Relaxed structures from a DFT study of these cases:
- Mo in place of one Si atom in the top plane of the Si-terminated ZrSi2(021) surface; axes c < a < b
- Mo in place of one Si atom 0.4 Å below the Si-terminated ZrSi2(021) surface; axes c < a < b
- Mo in place of one Si atom 5.3 Å below the Si-terminated ZrSi2(021) surface; axes c < a < b
- Mo in place of one Si atom 5.6 Å below the Si-terminated ZrSi2(021) surface; axes c < a < b

They can include metastable forms, forms that only their symmetry keeps from distorting, and reference structures, such as a clean host or a free molecule. Many lattices were held, and may come from another functional. Learned potentials proposed many of the starting structures, and made any amorphous part.

A slab (1 Mo, 31 Si and 16 Zr atoms), relaxed in rev-vdW-DF2 with the first 16 atoms held:
48
Lattice="8.4584 0 0 -1.6152 7.2137 0 0 0 25.7" pbc="T T F"
Si 7.926 1.775 5.5
Si 7.119 5.381 5.5
Si 4.59 1.028 5.852
Si 3.782 4.634 5.852
Zr 1.922 0.43 6.544
Zr 1.115 4.037 6.544
Zr 6.049 3.248 6.8
Zr 5.241 6.855 6.8
Si 3.381 2.651 7.493
Si 2.574 6.258 7.493
Si 0.045 1.904 7.844
Si -0.763 5.511 7.844
Si 6.331 1.417 8.789
Si 5.524 5.024 8.789
Si 2.995 0.67 9.141
Si 2.187 4.277 9.141
Zr 0.329 0.072 9.842
Zr -0.479 3.681 9.84
Zr 4.457 2.893 10.141
Zr 3.651 6.498 10.141
Si 1.798 2.298 10.8
Si 0.992 5.905 10.799
Si 6.896 1.548 11.13
Si 6.09 5.151 11.13
Si 4.749 1.066 12.13
Si 3.948 4.671 12.134
Si 1.398 0.314 12.456
Si 0.592 3.92 12.462
Zr 6.391 3.333 13.111
Zr 5.578 6.928 13.101
Zr 2.866 2.534 13.436
Zr 2.059 6.146 13.437
Si 0.195 1.934 14.089
Si -0.61 5.553 14.085
Si 5.404 1.215 14.456
Si 4.573 4.813 14.488
Si 2.403 4.322 15.434
Si 3.273 0.741 15.458
Si 7.421 3.549 15.847
Si 6.596 7.171 15.804
Zr 4.716 2.922 16.446
Zr 3.886 6.587 16.45
Zr 1.317 2.134 16.681
Zr 0.493 5.843 16.677
Si 7.087 1.579 17.347
Si 6.326 5.215 17.323
Si 2.623 4.37 17.805
Mo 3.474 0.781 17.883

A slab (1 Mo, 31 Si and 16 Zr atoms), relaxed in rev-vdW-DF2 with the first 16 atoms held:
48
Lattice="8.4584 0 0 -1.6152 7.2137 0 0 0 25.7" pbc="T T F"
Si 7.926 1.775 5.5
Si 7.119 5.381 5.5
Si 4.59 1.028 5.852
Si 3.782 4.634 5.852
Zr 1.922 0.43 6.544
Zr 1.115 4.037 6.544
Zr 6.049 3.248 6.8
Zr 5.241 6.855 6.8
Si 3.381 2.651 7.493
Si 2.574 6.258 7.493
Si 0.045 1.904 7.844
Si -0.763 5.511 7.844
Si 6.331 1.417 8.789
Si 5.524 5.024 8.789
Si 2.995 0.67 9.141
Si 2.187 4.277 9.141
Zr 0.325 0.07 9.848
Zr -0.482 3.683 9.849
Zr 4.456 2.891 10.133
Zr 3.652 6.5 10.131
Si 1.794 2.295 10.813
Si 0.989 5.908 10.807
Si 6.899 1.546 11.128
Si 6.071 5.149 11.136
Si 4.742 1.063 12.109
Si 3.884 4.659 12.085
Si 1.396 0.315 12.475
Si 0.592 3.925 12.469
Zr 6.388 3.323 13.11
Zr 5.572 6.938 13.108
Zr 2.868 2.514 13.449
Zr 2.051 6.166 13.445
Si 0.191 1.932 14.131
Si -0.61 5.554 14.122
Si 5.322 1.198 14.414
Si 4.508 4.797 14.371
Si 2.371 4.307 15.408
Si 3.312 0.764 15.705
Si 7.45 3.563 15.821
Si 6.64 7.182 15.83
Zr 4.76 3.047 16.356
Zr 3.974 6.498 16.352
Zr 1.255 2.191 16.678
Zr 0.508 5.786 16.679
Si 6.393 5.228 17.323
Si 6.887 1.541 17.514
Si 2.699 4.367 17.766
Mo 4.428 1.001 18.008

A slab (1 Mo, 31 Si and 16 Zr atoms), relaxed in rev-vdW-DF2 with the first 16 atoms held:
48
Lattice="8.4584 0 0 -1.6152 7.2137 0 0 0 25.7" pbc="T T F"
Si 7.926 1.775 5.5
Si 7.119 5.381 5.5
Si 4.59 1.028 5.852
Si 3.782 4.634 5.852
Zr 1.922 0.43 6.544
Zr 1.115 4.037 6.544
Zr 6.049 3.248 6.8
Zr 5.241 6.855 6.8
Si 3.381 2.651 7.493
Si 2.574 6.258 7.493
Si 0.045 1.904 7.844
Si -0.763 5.511 7.844
Si 6.331 1.417 8.789
Si 5.524 5.024 8.789
Si 2.995 0.67 9.141
Si 2.187 4.277 9.141
Zr 0.321 0.066 9.841
Zr -0.487 3.682 9.845
Zr 4.464 2.9 10.138
Zr 3.653 6.495 10.131
Si 1.8 2.294 10.779
Si 0.996 5.895 10.77
Si 6.904 1.55 11.151
Si 6.105 5.149 11.151
Si 4.742 1.053 12.093
Si 3.974 4.691 12.148
Si 1.384 0.291 12.441
Si 0.537 3.955 12.499
Zr 5.548 6.942 13.127
Zr 6.36 3.311 13.17
Zr 2.885 2.549 13.384
Zr 2.037 6.14 13.399
Si 0.344 1.932 13.956
Si -0.63 5.537 14.145
Si 5.147 1.124 14.439
Si 4.529 4.83 14.519
Si 3.04 0.695 15.416
Si 2.301 4.318 15.389
Mo 7.205 1.439 15.644
Si 7.329 3.816 16.001
Zr 4.619 2.947 16.455
Zr 3.828 6.502 16.509
Zr 1.231 2.195 16.671
Zr 0.448 5.821 16.763
Si 6.474 7.106 17.236
Si 3.48 0.79 17.747
Si 2.579 4.369 17.74
Si 6.108 4.899 17.76

A slab (1 Mo, 31 Si and 16 Zr atoms), relaxed in rev-vdW-DF2 with the first 16 atoms held:
48
Lattice="8.4584 0 0 -1.6152 7.2137 0 0 0 25.7" pbc="T T F"
Si 7.926 1.775 5.5
Si 7.119 5.381 5.5
Si 4.59 1.028 5.852
Si 3.782 4.634 5.852
Zr 1.922 0.43 6.544
Zr 1.115 4.037 6.544
Zr 6.049 3.248 6.8
Zr 5.241 6.855 6.8
Si 3.381 2.651 7.493
Si 2.574 6.258 7.493
Si 0.045 1.904 7.844
Si -0.763 5.511 7.844
Si 6.331 1.417 8.789
Si 5.524 5.024 8.789
Si 2.995 0.67 9.141
Si 2.187 4.277 9.141
Zr 0.345 0.078 9.829
Zr -0.491 3.676 9.817
Zr 4.465 2.888 10.132
Zr 3.657 6.504 10.13
Si 1.812 2.285 10.775
Si 0.995 5.921 10.772
Si 6.902 1.514 11.142
Si 6.114 5.19 11.132
Si 4.715 1.048 12.147
Si 3.952 4.685 12.113
Si 0.621 3.935 12.326
Zr 6.266 3.307 13.054
Zr 5.542 6.908 13.153
Zr 2.87 2.59 13.398
Zr 2.094 6.104 13.405
Si 0.025 2.216 13.964
Si -0.663 5.224 13.975
Mo 1.332 0.3 14.165
Si 5.469 1.225 14.545
Si 4.524 4.804 14.509
Si 2.327 4.304 15.398
Si 3.323 0.754 15.458
Si 7.357 3.551 15.796
Si 6.443 7.12 15.91
Zr 4.669 2.961 16.507
Zr 3.836 6.523 16.496
Zr 1.245 2.126 16.602
Zr 0.428 5.825 16.616
Si 7.111 1.61 17.361
Si 6.317 5.181 17.37
Si 2.53 4.348 17.731
Si 3.391 0.76 17.789

A slab (1 Mo, 31 Si and 16 Zr atoms), relaxed in rev-vdW-DF2 with the first 16 atoms held:
48
Lattice="8.4584 0 0 -1.6152 7.2137 0 0 0 25.7" pbc="T T F"
Si 7.926 1.775 5.5
Si 7.119 5.381 5.5
Si 4.59 1.028 5.852
Si 3.782 4.634 5.852
Zr 1.922 0.43 6.544
Zr 1.115 4.037 6.544
Zr 6.049 3.248 6.8
Zr 5.241 6.855 6.8
Si 3.381 2.651 7.493
Si 2.574 6.258 7.493
Si 0.045 1.904 7.844
Si -0.763 5.511 7.844
Si 6.331 1.417 8.789
Si 5.524 5.024 8.789
Si 2.995 0.67 9.141
Si 2.187 4.277 9.141
Zr 0.321 0.079 9.817
Zr -0.504 3.663 9.87
Zr 4.495 2.919 10.135
Zr 3.622 6.49 10.148
Si 1.976 2.303 10.655
Si 0.961 5.875 10.821
Si 6.708 1.48 11.141
Si 6.09 5.204 11.206
Si 4.575 1.064 12.165
Si 3.893 4.684 12.165
Mo 0.374 1.627 12.273
Si 0.468 4.098 12.526
Zr 6.281 3.312 13.19
Zr 5.408 6.907 13.262
Zr 2.774 2.614 13.478
Zr 1.943 6.162 13.505
Si -0.739 5.561 14.16
Si 5.211 1.221 14.578
Si 0.126 1.844 14.59
Si 4.402 4.786 14.576
Si 2.993 0.773 15.47
Si 2.223 4.311 15.51
Si 7.29 3.606 15.881
Si 6.404 7.146 16.098
Zr 3.722 6.566 16.526
Zr 4.554 2.963 16.579
Zr 0.33 5.809 16.79
Zr 1.117 2.214 16.989
Si 6.913 1.676 17.507
Si 6.209 5.129 17.506
Si 3.308 0.772 17.816
Si 2.506 4.439 17.85

A slab (1 Mo, 31 Si and 16 Zr atoms), relaxed in rev-vdW-DF2 with the first 16 atoms held:
48
Lattice="8.4584 0 0 -1.6152 7.2137 0 0 0 25.7" pbc="T T F"
Si 7.926 1.775 5.5
Si 7.119 5.381 5.5
Si 4.59 1.028 5.852
Si 3.782 4.634 5.852
Zr 1.922 0.43 6.544
Zr 1.115 4.037 6.544
Zr 6.049 3.248 6.8
Zr 5.241 6.855 6.8
Si 3.381 2.651 7.493
Si 2.574 6.258 7.493
Si 0.045 1.904 7.844
Si -0.763 5.511 7.844
Si 6.331 1.417 8.789
Si 5.524 5.024 8.789
Si 2.995 0.67 9.141
Si 2.187 4.277 9.141
Zr 0.275 0.081 9.87
Zr -0.508 3.652 9.873
Zr 4.457 2.971 10.091
Zr 3.679 6.429 10.093
Si 1.781 2.274 10.837
Si 0.96 5.922 10.832
Si 6.564 1.471 11.164
Si 6.063 5.144 11.162
Mo 4.022 0.906 11.823
Si 3.928 4.669 12.197
Si 1.332 0.308 12.501
Si 0.484 3.889 12.5
Zr 6.265 3.288 13.138
Zr 5.465 6.916 13.141
Zr 2.73 2.593 13.563
Zr 1.951 6.037 13.556
Si 0.081 1.915 14.136
Si -0.723 5.524 14.13
Si 5.059 1.133 14.27
Si 4.499 4.798 14.57
Si 3.093 0.691 15.524
Si 2.325 4.315 15.563
Si 7.305 3.532 15.849
Si 6.505 7.145 15.833
Zr 4.618 2.896 16.484
Zr 3.8 6.575 16.48
Zr 1.169 2.162 16.741
Zr 0.349 5.756 16.724
Si 7.017 1.566 17.326
Si 6.193 5.181 17.346
Si 3.33 0.741 17.846
Si 2.554 4.369 17.867
